Relaxed crystal structures

KPt2S3 (R-3m), relaxed in HSE06:
{"group": "R-3m", "cell": {"a": 7.077, "c": 19.482}, "sites": [["K", "6c", 0, 0, 0.1927], ["Pt", "3a", 0, 0, 0], ["Pt", "9e", 0.5, 0, 0], ["S", "18h", 0.1699, 0.8301, 0.0596]]}

KInS2 (I4/mcm), relaxed in HSE06:
{"group": "I4/mcm", "cell": {"a": 7.872, "c": 6.726}, "sites": [["K", "4a", 0, 0, 0.25], ["In", "4b", 0, 0.5, 0.25], ["S", "8h", 0.165, 0.665, 0]]}

KAu5S4 (I4/m), relaxed in HSE06:
{"group": "I4/m", "cell": {"a": 8.998, "c": 7.188}, "sites": [["K", "2b", 0, 0, 0.5], ["Au", "2a", 0, 0, 0], ["Au", "8f", 0.25, 0.25, 0.25], ["S", "8h", 0.2499, 0.0898, 0]]}

KTaS3 (Cmc21), relaxed in HSE06:
{"group": "Cmc2_1", "cell": {"a": 7.132, "b": 12.757, "c": 6.353}, "sites": [["K", "4a", 0, 0.3089, 0.75], ["Ta", "4a", 0, 0.0482, 0.1653], ["S", "4a", 0, 0.2176, 0.2424], ["S", "8b", 0.231, 0.9701, 0.3844]]}

KTlS2 (I4/mcm), relaxed in HSE06:
{"group": "I4/mcm", "cell": {"a": 7.877, "c": 6.914}, "sites": [["K", "4a", 0, 0, 0.25], ["Tl", "4b", 0, 0.5, 0.25], ["S", "8h", 0.1687, 0.6687, 0]]}

KCu3S2 (P63/mmc), relaxed in HSE06:
{"group": "P6_3/mmc", "cell": {"a": 5.267, "c": 13.321}, "sites": [["K", "2b", 0, 0, 0.25], ["Cu", "6g", 0.5, 0, 0], ["S", "4f", "1/3", "2/3", 0.1168]]}

KNbS3 (Cmc21), relaxed in HSE06:
{"group": "Cmc2_1", "cell": {"a": 7.135, "b": 12.691, "c": 6.35}, "sites": [["K", "4a", 0, 0.31, 0.75], ["Nb", "4a", 0, 0.0489, 0.1728], ["S", "4a", 0, 0.2192, 0.2434], ["S", "8b", 0.2314, 0.9718, 0.3896]]}

KPd2S3 (R-3m), relaxed in HSE06:
{"group": "R-3m", "cell": {"a": 6.983, "c": 19.685}, "sites": [["K", "6c", 0, 0, 0.192], ["Pd", "3a", 0, 0, 0], ["Pd", "9e", 0.5, 0, 0], ["S", "18h", 0.1693, 0.8307, 0.0612]]}

KTaS3 (Cc), relaxed in r2SCANh:
{"group": "Cc", "cell": {"a": 6.978, "b": 12.734, "c": 6.221, "beta": 101.69}, "sites": [["K", "4a", 0, 0.1831, 0], ["Ta", "4a", 0.022, 0.4559, 0.66], ["S", "4a", 0.021, 0.2948, 0.5282], ["S", "4a", 0.2627, 0.4549, 0.0099], ["S", "4a", 0.2817, 0.0446, 0.3981]]}

KTaS3 (Cc), relaxed in HSE06:
{"group": "Cc", "cell": {"a": 7.123, "b": 12.766, "c": 6.346, "beta": 92.14}, "sites": [["K", "4a", 0, 0.1908, 0], ["Ta", "4a", 0.0019, 0.452, 0.5871], ["S", "4a", 0.0027, 0.2829, 0.509], ["S", "4a", 0.2331, 0.4693, -0.1209], ["S", "4a", 0.2701, 0.0299, 0.3584]]}
